Relaxed crystal structures

Zn2(NH2)Br3 (C2), relaxed in HSE06:
{"group": "C2", "cell": {"a": 11.72, "b": 5.991, "c": 5.845, "beta": 118.65}, "sites": [["Zn", "4c", 0.112, 0, 0.8917], ["Br", "4c", 0.2498, 0.2302, 0.7711], ["Br", "2b", 0, 0.7673, 0.5], ["N", "2a", 0, 0.164, 0], ["H", "4c", 0.0576, 0.268, 0.1483]]}

Zn3H2Br4 (Fdd2), relaxed in HSE06:
{"group": "Fdd2", "cell": {"a": 8.451, "b": 24.416, "c": 9.364}, "sites": [["Zn", "8a", 0, 0, 0], ["Zn", "16b", 0.1648, 0.0763, 0.7869], ["H", "16b", 0.1506, 0.0257, 0.9043], ["Br", "16b", 0.1776, 0.1694, 0.8892], ["Br", "16b", 0.6612, 0.1754, 0.9031]]}

Zn3H2I4 (Fdd2), relaxed in HSE06:
{"group": "Fdd2", "cell": {"a": 13.626, "b": 21.521, "c": 9.152}, "sites": [["Zn", "8a", 0, 0, 0], ["Zn", "16b", 0.2266, 0.1304, 0.0527], ["H", "16b", 0.951, 0.0558, 0.898], ["I", "16b", 0.137, 0.038, 0.1839], ["I", "16b", 0.1659, 0.1429, 0.7817]]}

Zn4H2SCl4 (I-4), relaxed in HSE06:
{"group": "I-4", "cell": {"a": 6.988, "c": 11.098}, "sites": [["S", "2a", 0, 0, 0], ["Zn", "8g", 0.2773, 0.9956, 0.1214], ["Cl", "8g", 0.2312, 0.241, 0.2564], ["H", "4f", 0, 0.5, 0.9407]]}

Cs2ZnSF2 (Pnma), relaxed in HSE06:
{"group": "Pnma", "cell": {"a": 12.042, "b": 4.026, "c": 12.917}, "sites": [["Cs", "4c", 0.1684, 0.25, 0.5701], ["Cs", "4c", 0.5695, 0.25, 0.6295], ["Zn", "4c", 0.1636, 0.25, 0.2634], ["S", "4c", 0.3796, 0.25, 0.8418], ["F", "4c", 0.1214, 0.25, 0.1121], ["F", "4c", 0.3273, 0.25, 0.2374]]}

CsZnSF (Cmcm), relaxed in HSE06:
{"group": "Cmcm", "cell": {"a": 3.984, "b": 14.535, "c": 6.789}, "sites": [["Cs", "4c", 0, 0.3673, 0.25], ["Zn", "4c", 0, 0.0867, 0.25], ["S", "4c", 0, 0.661, 0.25], ["F", "4a", 0, 0, 0]]}

Zn4H2SCl4 (Cmc21), relaxed in HSE06:
{"group": "Cmc2_1", "cell": {"a": 7.429, "b": 13.155, "c": 10.982}, "sites": [["S", "4a", 0, 0.8187, 0], ["Zn", "4a", 0, 0.9926, 0.0418], ["Zn", "8b", 0.2374, 0.2402, 0.072], ["Zn", "4a", 0, 0.1876, 0.2843], ["Cl", "8b", 0.2582, 0.0784, 0.9913], ["Cl", "4a", 0, 0.3185, 0.9728], ["Cl", "4a", 0, 0.0133, 0.2504], ["H", "8b", 0.1886, 0.2379, 0.221]]}

Zn4H2SeBr4 (Cmc21), relaxed in HSE06:
{"group": "Cmc2_1", "cell": {"a": 7.807, "b": 13.82, "c": 11.398}, "sites": [["Se", "4a", 0, 0.8167, 0], ["Zn", "4a", 0, 0.9919, 0.0398], ["Zn", "8b", 0.2334, 0.2392, 0.0726], ["Zn", "4a", 0, 0.1894, 0.2796], ["Br", "8b", 0.2637, 0.0766, 0.9898], ["Br", "4a", 0, 0.32, 0.9667], ["Br", "4a", 0, 0.013, 0.2522], ["H", "8b", 0.1791, 0.2366, 0.2157]]}

Zn3H2I4 (C2/c), relaxed in HSE06:
{"group": "C2/c", "cell": {"a": 16.135, "b": 7.317, "c": 11.458, "beta": 118.18}, "sites": [["Zn", "4e", 0, 0.9725, 0.25], ["Zn", "8f", 0.1554, 0.0909, 0.1746], ["H", "8f", 0.0706, 0.107, 0.2188], ["I", "8f", 0.0975, 0.2573, 0.9458], ["I", "8f", 0.1929, 0.7491, 0.1396]]}

Zn3H2Cl4 (Fdd2), relaxed in HSE06:
{"group": "Fdd2", "cell": {"a": 8.062, "b": 23.533, "c": 9.049}, "sites": [["Zn", "8a", 0, 0, 0], ["Zn", "16b", 0.1778, 0.0768, 0.7847], ["H", "16b", 0.1625, 0.0236, 0.9028], ["Cl", "16b", 0.1955, 0.1669, 0.888], ["Cl", "16b", 0.6682, 0.1765, 0.9004]]}

Zn4H2SCl4 (Cmc21), relaxed in r2SCAN:
{"group": "Cmc2_1", "cell": {"a": 7.357, "b": 13.023, "c": 10.82}, "sites": [["S", "4a", 0, 0.8201, 0], ["Zn", "4a", 0, 0.9948, 0.0368], ["Zn", "8b", 0.2364, 0.2426, 0.0725], ["Zn", "4a", 0, 0.1895, 0.2832], ["Cl", "8b", 0.26, 0.0809, 0.988], ["Cl", "4a", 0, 0.3222, 0.9706], ["Cl", "4a", 0, 0.0142, 0.2486], ["H", "8b", 0.1896, 0.2406, 0.2223]]}

Zn4H2SCl4 (P3m1), relaxed in HSE06:
{"group": "P3m1", "cell": {"a": 7.506, "c": 16.307}, "sites": [["S", "1a", 0, 0, 0], ["Zn", "3d", 0.1749, 0.8251, 0.038], ["Cl", "3d", 0.4987, 0.5013, 0.9801], ["H", "3d", 0.2081, 0.7919, 0.1372], ["Zn", "1b", "1/3", "2/3", 0.1662], ["S", "1b", "1/3", "2/3", 0.3111], ["Zn", "3d", 0.5084, 0.4916, 0.3432], ["Cl", "3d", 0.8308, 0.1692, 0.2823], ["H", "3d", 0.5418, 0.4582, 0.442], ["Zn", "1c", "2/3", "1/3", 0.4713], ["S", "1c", "2/3", "1/3", 0.6147], ["Zn", "3d", 0.8354, 0.1646, 0.662], ["Cl", "3d", 0.1643, 0.8357, 0.6103], ["Cl", "3d", 0.8367, 0.1633, 0.8014], ["Zn", "1a", 0, 0, 0.8559]]}

Zn4H2SCl4 (I41/amd), relaxed in HSE06:
{"group": "I4_1/amd", "origin": 2, "cell": {"a": 13.81, "c": 5.46}, "sites": [["Zn", "16h", 0, 0.1108, 0.1244], ["H", "8c", 0, 0, 0], ["S", "4a", 0, 0.75, 0.125], ["Cl", "16g", 0.3664, 0.6164, 0.875]]}

Zn4H2SCl4 (P63mc), relaxed in HSE06:
{"group": "P6_3mc", "cell": {"a": 7.5, "c": 32.693}, "sites": [["S", "2b", "1/3", "2/3", 0], ["Zn", "6c", 0.5081, 0.4919, 0.0194], ["Cl", "6c", 0.834, 0.166, 0.9912], ["H", "6c", 0.5414, 0.4586, 0.0688], ["Zn", "2b", "2/3", "1/3", 0.0834], ["S", "2b", "2/3", "1/3", 0.1558], ["Zn", "6c", 0.4916, 0.5084, 0.1718], ["Cl", "6c", 0.1689, 0.8311, 0.1415], ["H", "6c", 0.4582, 0.5418, 0.2211], ["Zn", "2b", "1/3", "2/3", 0.2358], ["S", "2b", "1/3", "2/3", 0.3073], ["Zn", "6c", 0.502, 0.498, 0.3309], ["Cl", "6c", 0.8311, 0.1689, 0.3052], ["Cl", "6c", 0.5035, 0.4965, 0.4005], ["Zn", "2b", "2/3", "1/3", 0.4281]]}
